Relaxed structures from a DFT study of these cases:
- an O vacancy with added N near the interface of amorphous HfO2 on amorphous InGa3Zn2O8
- an O vacancy near the interface of amorphous HfO2 on amorphous InGa3Zn2O8

They can include metastable forms and reference structures, such as a clean host or a free molecule. Learned potentials proposed many of the starting structures, and made any amorphous part.

A periodic cell (Ga30Hf40In10NO159Zn20, charge +1), relaxed in HSE06:
260
Lattice="11 0 0 0 11 0 0 0 25.96" pbc="T T T"
O 0.81 1.289 0.403
O 5.755 8.716 0.403
Ga 1.63 9.303 0.504
Zn 7.304 3.783 0.645
O 4.162 10.936 0.642
O 4.398 5.734 0.732
O 9.832 5.948 0.661
O 0.114 8.25 0.678
O 3.159 8.372 0.913
Zn 7.285 7.569 1.138
In 10.083 2.507 1.163
O 8.049 9.447 1.175
Zn 4.922 1.587 1.261
O 1.616 5.79 1.425
O 7.169 5.684 1.591
Zn 7.442 0.252 1.672
Ga 4.595 9.463 1.873
O 5.999 2.953 2.007
In 9.925 9.595 1.988
O 1.066 10.292 1.997
Ga 0.125 6.768 2.054
O 9.301 0.766 2.24
Ga 1.524 1.15 2.173
Zn 5.455 4.925 2.175
O 8.653 3.58 2.31
O 3.262 1.753 2.401
Ga 8.814 5.493 2.539
O 0.606 2.731 2.61
In 3.11 6.705 2.558
O 9.314 7.529 2.575
O 4.963 7.767 2.876
O 5.895 10.909 2.892
O 1.35 7.804 3.123
O 10.567 5.443 3.299
O 3.479 9.872 3.435
Zn 7.325 2.802 3.504
O 4.079 4.907 3.546
Zn 3.091 3.217 3.577
Ga 1.639 9.547 3.74
Zn 4.099 0.599 3.889
Ga 0.316 3.965 3.944
O 1.191 0.543 4.133
O 9.926 9.704 4.117
O 8.141 5.893 4.326
In 10.048 0.797 4.42
Ga 6.777 10.527 4.47
In 8.883 7.866 4.565
Ga 5.267 7.781 4.671
O 6.934 8.75 4.721
O 1.904 4.189 4.842
O 7.965 0.934 4.877
O 3.231 6.929 4.945
O 10.252 2.891 5.029
O 6.5 3.458 5.074
O 3.605 1.912 5.194
Ga 3.436 5.168 5.359
Ga 7.095 5.095 5.548
O 1.559 9.292 5.609
O 5.711 6.308 5.687
O 5.777 0.194 5.882
In 1.814 1.118 6.067
Zn 4.975 2.839 6.211
Ga 2.673 8.045 6.258
O 4.511 8.618 6.38
O 10.739 0.301 6.549
O 9.681 7.811 6.463
Zn 10.875 9.315 6.602
Ga 7.42 1.095 6.707
Ga 10.418 3.328 6.802
O 4.047 4.461 6.939
Ga 4.737 10.311 7.103
O 1.004 2.548 7.347
O 7.853 5.143 7.259
O 10.484 5.057 7.353
Zn 5.634 7.16 7.4
O 3.023 10.957 7.386
O 9.015 2.281 7.537
O 6.267 2.255 7.56
Ga 9.087 6.525 7.629
O 8.256 10.716 7.723
O 1.996 7.357 7.788
Ga 9.855 0.605 8.18
O 7.362 7.597 8.224
Zn 0.874 5.828 8.35
O 0.389 9.762 8.632
O 5.769 10.365 8.586
In 7.653 3.568 8.672
Ga 7.429 9.376 8.831
Ga 4.192 4.627 8.87
O 4.537 6.609 8.916
Ga 2.174 10.287 8.902
Zn 1.761 2.612 9.038
Zn 5.465 1.469 9.19
O 3.761 2.822 9.189
O 10.175 6.852 9.215
Ga 2.838 7.338 9.495
O 6.011 4.591 9.634
O 3.445 9.131 9.567
O 2.363 5.418 9.651
O 1.948 0.728 9.972
O 9.878 0.967 10
Ga 10.711 8.657 9.987
O 7.16 2.032 10.087
O 8.938 9.295 10.091
In 6.32 6.625 10.201
O 8.855 4.144 10.428
O 6.422 8.822 10.478
O 1.313 7.811 10.617
Ga 9.544 5.845 10.698
Ga 4.841 9.84 10.669
O 4.829 0.654 10.791
O 1.126 3.106 10.776
Ga 8.308 0.944 11.014
Zn 0.455 0.437 11.111
In 3.314 1.957 11.207
O 8.143 6.851 11.179
Zn 7.222 3.493 11.529
Ga 1.851 4.744 11.459
O 3.566 3.981 11.718
O 10.964 5.292 11.71
Ga 7.958 8.817 11.665
O 5.085 6.64 11.877
O 0.073 9.593 11.865
In 10.269 3.161 12.062
O 7.74 10.689 12.216
O 4.475 9.305 12.366
O 8.358 2.124 12.496
Ga 1.128 8.036 12.5
Ga 4.746 5.027 12.559
O 10.982 1.298 12.797
O 2.123 6.317 12.832
O 2.812 0.939 12.929
O 6.293 4.154 13.002
Zn 5.702 8.039 13.162
O 1.306 3.719 13.318
O 10.599 7.378 13.413
O 7.598 8.256 13.354
Zn 10.41 10.447 13.473
Zn 3.464 10.219 13.6
O 9.74 4.202 13.876
Hf 0.291 5.511 13.893
Hf 7.456 0.841 14.095
Hf 1.551 1.921 14.102
O 2.099 8.619 14.067
O 4.371 5.242 14.414
Zn 8.939 7.455 14.477
O 5.757 2.072 14.744
Hf 3.219 6.929 14.694
O 8.978 10.728 14.746
O 4.96 7.944 14.959
Hf 5.867 4.06 15.058
O 0.618 10.917 15.064
O 6.156 10.644 15.211
O 8.473 2.166 15.372
O 1.736 5.655 15.367
O 3.005 2.378 15.505
O 3.359 10.556 15.502
O 0.328 2.355 15.704
O 7.458 5.069 15.667
O 10.185 5.931 15.668
Hf 9.277 4.065 15.9
Hf 9.983 0.918 16.11
Hf 4.638 0.98 16.104
O 8.04 7.922 16.113
Hf 1.637 9.507 16.136
Hf 6.232 8.891 16.359
O 2.75 7.687 16.586
O 0.069 8.156 16.67
Hf 1.882 3.022 17.145
O 5.514 4.078 17.078
Hf 0.789 6.253 17.065
O 0.059 4.15 17.165
O 5.593 7.238 17.547
O 10.228 10.455 17.485
O 6.019 1.269 17.561
Hf 9.218 8.602 17.643
O 8.564 4.38 17.832
Hf 6.921 5.647 17.798
O 5.012 9.768 17.818
O 7.578 9.797 17.773
O 3.587 1.92 17.875
O 9.615 1.92 17.896
O 2.254 10.086 17.894
O 2.288 4.854 17.998
Hf 3.788 8.118 18.401
O 1.146 1.753 18.51
O 8.306 6.988 18.661
Hf 5.373 2.874 18.784
O 10.878 5.83 18.908
Hf 10.163 3.736 18.995
O 1.766 7.548 18.974
Hf 6.519 10.997 19.131
Hf 10.19 0.488 19.247
Hf 2.782 0.526 19.284
O 6.291 4.77 19.513
O 10.228 8.548 19.481
O 3.941 6.443 19.605
O 7.038 2.189 19.734
Hf 1.895 5.65 19.887
O 4.742 0.958 19.961
O 8.444 10.85 20.041
O 3.389 9.431 20.067
O 0.897 10.822 20.16
O 0.879 3.921 20.325
Hf 9.538 6.727 20.281
O 4.294 3.47 20.402
O 10.019 2.131 20.468
O 9.089 4.723 20.494
Hf 1.106 8.824 20.45
O 6.239 9.711 20.737
O 2.478 1.6 21.12
Hf 7.603 3.488 21.208
Hf 4.823 5.361 21.163
O 0.447 6.861 21.254
Hf 0.693 2.317 21.566
O 8.344 7.664 21.616
O 2.768 5.668 21.716
Hf 4.527 9.081 21.844
Hf 8.122 9.736 21.758
O 5.322 7.214 21.935
O 10.271 9.661 21.923
Hf 4.321 2.001 21.976
O 6.716 5.066 22.069
O 2.318 8.544 22.108
O 6.34 2.203 22.357
O 4.47 10.958 22.571
O 4.322 3.956 22.848
O 8.759 3.071 22.862
Hf 1.683 6.822 23.011
O 0.64 3.488 23.18
Hf 7.127 6.836 23.16
O 6.833 8.932 23.236
O 8.229 0.106 23.31
O 0.532 1.024 23.273
O 8.944 5.876 23.714
Hf 0.007 10.1 23.684
O 0.427 8.155 23.926
O 3.3 1.63 23.98
O 4.166 8.829 24
Hf 7.435 1.898 24.056
Hf 9.927 4.193 24.148
O 0.384 5.788 24.394
O 5.664 6.169 24.441
O 2.916 6.257 24.566
Hf 3.899 10.766 24.569
Hf 1.485 2.205 24.729
Hf 4.539 4.449 24.726
O 6.028 0.317 24.767
O 1.879 10.25 24.898
O 9.591 9.62 24.953
Hf 7.541 9.74 25.013
O 6.069 3.27 25.09
Hf 9.936 7.261 25.112
O 7.917 7.64 25.102
O 8.761 2.968 25.425
O 2.779 3.698 25.445
Hf 4.432 7.419 25.464
O 0.217 3.651 25.694
Ga 1.575 5.097 25.73
N 7.034 0.717 25.775

A periodic cell (Ga30Hf40In10NO159Zn20, net moment 1 μB), relaxed in HSE06:
260
Lattice="11 0 0 0 11 0 0 0 25.96" pbc="T T T"
N 8.224 1.56 0.043
O 6.241 8.375 0.025
Ga 0.868 4.869 0.145
O 0.694 1.37 0.423
Ga 1.788 9.385 0.574
O 4.314 0.005 0.656
O 4.494 5.759 0.734
O 10.266 5.878 0.933
O 0.406 8.173 0.874
O 3.421 8.474 0.902
Zn 4.773 1.915 1.001
In 9.821 2.465 1.181
O 7.75 9.999 1.216
O 1.813 5.54 1.631
Zn 7.291 0.873 1.667
O 7.181 5.853 1.702
Zn 7.058 7.962 1.783
In 9.793 9.796 1.85
O 1.08 10.395 1.978
Zn 5.671 4.616 2.083
Ga 4.506 9.795 2.087
Ga 1.435 1.298 2.176
O 3.168 2.049 2.207
O 6.143 2.694 2.201
Ga 0.507 6.795 2.248
O 0.611 3.041 2.433
O 8.964 7.805 2.369
O 9.413 0.823 2.521
Ga 8.887 5.647 2.547
In 3.46 6.785 2.451
O 8.946 3.762 2.617
Zn 2.605 3.866 2.715
O 5.218 8.096 2.858
O 5.822 0.072 2.955
O 1.732 7.867 3.122
O 4.198 4.949 3.38
O 10.595 5.836 3.545
O 3.379 10.189 3.491
Zn 7.527 2.922 3.602
Zn 4.087 1.041 3.712
Ga 1.536 9.666 3.745
Ga 0.132 4.099 3.905
O 10.32 9.614 3.999
O 1.194 0.755 4.111
O 8.19 6.064 4.316
In 10.102 0.782 4.529
In 9.043 7.97 4.516
Ga 6.76 10.664 4.464
O 1.873 4.318 4.576
Ga 5.432 7.891 4.716
O 7.084 8.896 4.689
O 3.475 6.928 4.893
O 8.037 0.956 4.962
O 10.263 2.965 5.057
O 6.621 3.579 5.119
Ga 3.441 5.083 5.17
O 3.695 1.989 5.283
Ga 7.221 5.21 5.572
O 1.623 9.305 5.596
O 5.897 6.451 5.721
O 5.86 0.249 5.96
In 1.921 1.274 6.03
Ga 2.768 8.038 6.149
Zn 5.073 2.934 6.177
O 4.577 8.704 6.352
O 9.728 7.911 6.471
O 10.809 0.331 6.578
Zn 0.019 9.327 6.69
Ga 7.438 1.107 6.762
Ga 10.453 3.407 6.818
O 4.065 4.551 6.84
Ga 4.742 10.393 7.107
O 1.059 2.651 7.33
O 7.946 5.2 7.291
O 10.542 5.153 7.302
O 3.031 0.02 7.392
Zn 5.659 7.245 7.42
O 6.319 2.326 7.578
O 9.094 2.34 7.589
Ga 9.126 6.621 7.631
O 2.052 7.429 7.721
O 8.298 10.774 7.792
Ga 9.903 0.659 8.201
O 7.403 7.656 8.232
Zn 0.933 5.897 8.282
O 5.778 10.407 8.606
In 7.688 3.612 8.682
O 0.42 9.802 8.67
Ga 4.209 4.677 8.774
O 4.548 6.665 8.895
Ga 7.446 9.422 8.851
Ga 2.205 10.346 8.901
Zn 1.785 2.659 9.034
Zn 5.475 1.541 9.187
O 3.777 2.882 9.16
O 10.202 6.9 9.222
Ga 2.856 7.396 9.456
O 6.012 4.641 9.565
O 2.378 5.465 9.603
O 3.459 9.184 9.584
O 1.96 0.782 9.979
O 9.906 0.994 10.034
Ga 10.728 8.691 10.014
O 7.18 2.062 10.096
O 8.949 9.325 10.122
In 6.324 6.645 10.19
O 8.867 4.162 10.45
O 6.425 8.836 10.476
O 1.346 7.828 10.606
Ga 9.556 5.869 10.683
Ga 4.868 9.89 10.673
O 4.839 0.709 10.782
O 1.119 3.153 10.764
Ga 8.31 0.941 11.011
Zn 0.486 0.444 11.132
In 3.324 1.996 11.21
O 8.146 6.859 11.168
Ga 1.844 4.808 11.404
Zn 7.252 3.48 11.57
O 3.53 4.014 11.706
O 10.976 5.329 11.694
Ga 7.952 8.811 11.669
O 0.091 9.597 11.847
O 5.092 6.668 11.869
In 10.287 3.144 12.033
O 7.693 10.689 12.2
O 4.524 9.371 12.383
O 8.372 2.099 12.501
Ga 4.731 5.053 12.527
Ga 1.137 8.031 12.491
O 10.995 1.288 12.818
O 2.108 6.316 12.822
O 2.822 0.948 12.924
O 6.225 4.109 12.981
Zn 5.696 8.058 13.183
O 1.272 3.717 13.343
O 10.596 7.407 13.409
O 7.6 8.249 13.356
Zn 10.387 10.41 13.46
Zn 3.45 10.215 13.621
O 9.704 4.198 13.806
Hf 0.249 5.518 13.869
Hf 7.418 0.792 14.081
Hf 1.569 1.939 14.096
O 2.11 8.61 14.051
O 4.297 5.234 14.371
Zn 8.923 7.47 14.517
O 5.735 2.013 14.705
Hf 3.179 6.915 14.703
O 8.925 10.671 14.72
Hf 5.727 4.001 15.045
O 4.921 7.927 14.961
O 0.526 10.769 15.056
O 8.48 2.121 15.329
O 6.124 10.602 15.263
O 1.659 5.674 15.362
O 3.04 2.439 15.489
O 3.293 10.571 15.521
O 7.317 5.038 15.602
O 10.074 5.936 15.613
O 0.418 2.165 15.759
Hf 9.128 4.078 15.801
Hf 9.944 0.831 16.098
Hf 4.6 0.97 16.098
O 7.957 7.884 16.142
Hf 1.571 9.439 16.146
Hf 6.162 8.839 16.419
O 2.711 7.665 16.593
O 10.996 8.092 16.708
O 5.402 3.927 17.034
O 10.951 4.096 17.045
Hf 1.828 2.968 17.143
Hf 0.673 6.183 17.073
O 5.487 7.156 17.545
O 10.092 10.363 17.492
O 5.931 1.179 17.602
O 8.443 4.251 17.716
Hf 9.128 8.471 17.733
Hf 6.843 5.586 17.807
O 3.486 1.848 17.873
O 9.524 1.814 17.873
O 4.936 9.677 17.914
O 7.478 9.667 17.895
O 2.142 10.073 17.888
O 2.166 4.806 18.002
Hf 3.684 8.049 18.428
O 1.044 1.76 18.552
O 8.238 6.819 18.671
Hf 5.26 2.807 18.794
Hf 10.06 3.624 18.893
O 10.754 5.736 18.907
O 1.656 7.485 18.98
Hf 10.058 0.397 19.241
Hf 6.388 10.907 19.196
Hf 2.655 0.478 19.302
O 6.092 4.711 19.431
O 10.128 8.405 19.535
O 3.828 6.407 19.648
O 6.901 2.061 19.776
Hf 1.771 5.594 19.911
O 4.607 0.911 19.974
O 3.254 9.388 20.08
O 8.345 10.777 20.097
O 0.761 10.757 20.162
O 0.725 3.871 20.321
O 8.866 4.505 20.269
O 9.863 2.055 20.441
O 4.162 3.421 20.414
Hf 9.454 6.483 20.438
Hf 0.962 8.745 20.491
O 6.12 9.724 20.905
O 2.341 1.569 21.123
Hf 7.573 3.259 21.241
Hf 4.718 5.301 21.169
O 0.399 6.775 21.262
O 8.041 7.655 21.31
Hf 0.544 2.26 21.525
O 2.646 5.583 21.736
Hf 8.073 9.602 21.774
Hf 4.36 9.033 21.862
O 10.24 9.444 21.913
Hf 4.18 1.986 21.979
O 6.611 4.89 21.976
O 5.261 7.158 21.993
O 2.271 8.428 22.13
O 6.194 2.132 22.457
O 9.115 5.705 22.501
O 4.228 10.95 22.523
O 8.668 2.792 22.884
O 4.219 3.952 22.882
Hf 7.209 6.651 22.937
O 0.463 3.446 23.117
Hf 1.615 6.762 23.06
O 0.401 0.923 23.246
O 7.099 8.688 23.422
O 8.623 10.727 23.457
Hf 10.627 10.134 23.709
Hf 9.659 4.315 23.834
O 3.153 1.699 24.002
O 0.355 8.215 23.977
O 4.253 8.92 24.014
Hf 7.048 2.21 24.345
O 3.077 6.352 24.4
O 0.283 5.795 24.483
O 5.763 5.963 24.461
Hf 3.919 10.858 24.561
O 6.113 0.298 24.675
Hf 1.267 2.167 24.678
O 8.412 6.708 24.746
Hf 4.131 4.479 24.755
O 7.976 3.971 24.96
O 1.938 10.316 24.98
Hf 7.457 9.85 25.08
O 5.39 2.996 25.377
O 2.325 3.827 25.444
Hf 4.589 7.447 25.356
Hf 10.173 7.362 25.375
O 9.566 9.409 25.427
O 10.68 3.516 25.529
Zn 7.213 5.512 25.795

A periodic cell (Ga30Hf40In10NO159Zn20, net moment 1 μB), relaxed in HSE06:
260
Lattice="11 0 0 0 11 0 0 0 25.96" pbc="T T T"
N 8.244 1.46 0.023
O 5.189 3.461 0.049
O 6.209 8.473 0.105
Ga 0.785 4.892 0.171
O 0.689 1.399 0.426
Ga 1.722 9.41 0.578
O 4.303 0.02 0.656
O 4.391 5.964 0.737
O 10.239 5.918 0.936
O 0.235 8.277 0.906
O 3.363 8.55 0.892
Zn 4.726 1.894 1.062
In 9.795 2.432 1.171
O 7.849 10.072 1.205
O 1.743 5.555 1.65
O 7.13 5.684 1.595
Zn 7.268 0.922 1.689
Zn 6.941 7.73 1.773
Zn 5.589 4.417 1.946
In 9.772 9.767 1.95
O 1.067 10.413 2.005
Ga 4.477 9.764 2.086
Ga 1.398 1.296 2.208
O 3.129 2.012 2.268
Ga 0.447 6.811 2.261
O 6.174 2.49 2.376
O 0.591 3.046 2.436
O 8.821 7.744 2.373
Ga 8.814 5.618 2.527
In 3.417 6.765 2.458
O 9.463 0.829 2.558
O 8.954 3.742 2.625
Zn 2.556 3.843 2.721
O 5.184 8.035 2.865
O 5.808 10.935 2.954
O 1.696 7.881 3.087
O 4.178 4.881 3.334
O 3.378 10.163 3.517
O 10.527 5.852 3.555
Zn 4.13 1.015 3.724
Zn 7.58 2.881 3.678
Ga 1.557 9.667 3.758
Ga 0.074 4.103 3.897
O 10.25 9.56 4.034
O 1.171 0.72 4.147
O 8.097 6.013 4.288
In 8.985 7.898 4.527
Ga 6.739 10.592 4.47
In 10.086 0.757 4.568
O 1.823 4.315 4.58
Ga 5.4 7.83 4.72
O 7.045 8.83 4.755
O 3.442 6.878 4.866
O 8.018 0.89 4.974
O 10.223 2.956 5.059
Ga 3.429 5.025 5.146
O 6.649 3.512 5.192
O 3.691 1.982 5.279
Ga 7.185 5.17 5.594
O 1.593 9.248 5.594
O 5.846 6.393 5.742
O 5.829 0.21 5.955
In 1.927 1.267 6.034
Ga 2.741 7.981 6.141
Zn 5.063 2.902 6.197
O 4.542 8.653 6.354
O 9.702 7.867 6.473
O 10.791 0.298 6.596
Zn 10.988 9.292 6.683
Ga 7.402 1.061 6.761
Ga 10.438 3.384 6.82
O 4.036 4.514 6.838
Ga 4.721 10.344 7.104
O 1.046 2.629 7.327
O 10.528 5.125 7.316
O 7.935 5.177 7.304
Zn 5.646 7.225 7.428
O 3.016 10.988 7.383
O 6.303 2.279 7.599
O 9.084 2.317 7.596
Ga 9.12 6.587 7.647
O 2.044 7.382 7.723
O 8.276 10.748 7.806
Ga 9.88 0.639 8.205
O 7.389 7.624 8.249
Zn 0.93 5.856 8.289
O 5.759 10.361 8.602
In 7.679 3.578 8.684
O 0.415 9.76 8.667
Ga 4.202 4.649 8.773
O 4.543 6.634 8.905
Ga 7.436 9.392 8.861
Ga 2.192 10.313 8.892
Zn 1.78 2.633 9.027
Zn 5.471 1.498 9.197
O 3.771 2.854 9.162
O 10.199 6.874 9.23
Ga 2.85 7.364 9.455
O 6.009 4.612 9.568
O 2.376 5.432 9.608
O 3.449 9.155 9.579
O 1.958 0.754 9.967
O 9.9 0.97 10.036
Ga 10.728 8.66 10.015
O 7.174 2.038 10.11
O 8.951 9.297 10.129
In 6.327 6.617 10.191
O 8.871 4.138 10.455
O 6.427 8.815 10.488
O 1.346 7.8 10.609
Ga 9.558 5.846 10.693
Ga 4.857 9.855 10.67
O 4.833 0.674 10.788
O 1.128 3.122 10.765
Ga 8.31 0.921 11.02
Zn 0.485 0.424 11.121
In 3.321 1.972 11.201
O 8.146 6.833 11.179
Ga 1.855 4.776 11.408
Zn 7.252 3.462 11.569
O 3.544 3.988 11.71
O 10.99 5.308 11.692
Ga 7.959 8.789 11.675
O 5.102 6.645 11.876
O 0.108 9.582 11.851
In 10.288 3.134 12.026
O 7.701 10.669 12.21
O 4.515 9.332 12.381
O 8.375 2.085 12.507
Ga 4.735 5.034 12.536
Ga 1.156 8.018 12.491
O 10.997 1.278 12.804
O 2.131 6.304 12.825
O 2.827 0.925 12.92
O 6.247 4.111 12.988
Zn 5.709 8.038 13.182
O 1.293 3.706 13.331
O 10.613 7.389 13.401
O 7.613 8.231 13.364
Zn 10.416 10.399 13.464
Zn 3.457 10.199 13.616
O 9.726 4.193 13.804
Hf 0.281 5.507 13.866
Hf 7.44 0.783 14.083
Hf 1.566 1.917 14.083
O 2.12 8.6 14.059
O 4.327 5.227 14.387
Zn 8.944 7.445 14.511
O 5.755 2.017 14.711
Hf 3.206 6.916 14.706
O 8.959 10.669 14.718
Hf 5.777 4.009 15.046
O 4.953 7.918 14.971
O 0.584 10.808 15.047
O 8.491 2.119 15.327
O 6.148 10.598 15.266
O 1.696 5.665 15.364
O 3.043 2.408 15.475
O 3.337 10.543 15.523
O 7.369 5.036 15.61
O 10.112 5.931 15.61
O 0.398 2.219 15.727
Hf 9.183 4.06 15.801
Hf 9.972 0.843 16.089
Hf 4.614 0.971 16.084
O 7.997 7.897 16.139
Hf 1.601 9.459 16.161
Hf 6.199 8.836 16.418
O 2.747 7.676 16.601
O 0.033 8.097 16.705
O 5.442 3.955 17.049
Hf 1.856 2.994 17.114
O 10.999 4.117 17.051
Hf 0.711 6.194 17.069
O 10.151 10.365 17.467
O 5.932 1.169 17.594
O 5.535 7.136 17.552
O 8.498 4.252 17.714
Hf 9.165 8.489 17.723
Hf 6.899 5.564 17.812
O 9.555 1.811 17.855
O 3.513 1.888 17.866
O 4.983 9.646 17.941
O 7.52 9.688 17.891
O 2.163 10.127 17.891
O 2.21 4.819 18.005
Hf 3.749 8.022 18.429
O 1.083 1.79 18.516
O 8.281 6.838 18.663
Hf 5.273 2.804 18.787
Hf 10.122 3.626 18.889
O 10.804 5.769 18.907
O 1.717 7.494 18.971
Hf 10.085 0.382 19.233
Hf 6.41 10.919 19.198
Hf 2.661 0.534 19.308
O 6.233 4.645 19.47
O 10.171 8.467 19.543
O 6.928 2.052 19.729
O 3.88 6.385 19.665
Hf 1.8 5.599 19.91
O 4.613 0.936 19.965
O 3.268 9.384 20.077
O 8.368 10.786 20.104
O 8.933 4.54 20.247
O 0.792 10.772 20.177
O 0.756 3.898 20.328
O 9.952 2.052 20.361
Hf 9.481 6.539 20.427
O 4.237 3.462 20.452
Hf 1.044 8.759 20.456
O 6.132 9.789 20.955
O 2.349 1.647 21.143
Hf 7.516 3.39 21.108
O 0.435 6.823 21.244
Hf 4.703 5.346 21.256
O 8.042 7.72 21.298
Hf 0.529 2.304 21.562
O 2.659 5.599 21.76
Hf 8.08 9.655 21.804
Hf 4.352 9.092 21.873
Hf 4.197 2.045 22.016
O 6.612 4.967 21.997
O 5.267 7.228 22.02
O 10.197 9.52 22.016
O 2.268 8.469 22.145
O 6.261 2.167 22.397
O 9.145 5.787 22.435
O 4.184 0.016 22.527
O 8.841 2.844 22.617
Hf 7.236 6.694 22.948
O 4.26 3.956 22.959
O 0.483 3.529 23.13
Hf 1.602 6.791 23.07
O 0.382 0.991 23.272
O 8.5 0.03 23.45
O 7.239 8.71 23.503
Hf 9.643 4.382 23.786
Hf 10.731 10.142 23.776
Hf 7.526 1.824 23.966
O 0.401 8.225 24.032
O 4.265 8.993 24.007
O 3.167 1.765 24.081
O 3.059 6.432 24.4
O 0.25 5.824 24.474
O 5.758 6.026 24.48
O 6.062 0.359 24.616
Hf 3.907 10.908 24.577
Hf 1.252 2.234 24.698
O 7.941 3.708 24.747
O 8.444 6.418 24.733
Hf 4.06 4.566 24.834
O 1.847 10.327 24.951
O 9.457 9.356 25.21
Hf 7.405 9.92 25.173
Hf 10.107 7.354 25.348
O 2.242 3.905 25.449
Hf 4.585 7.505 25.363
O 10.602 3.546 25.523
Zn 7.12 5.158 25.702
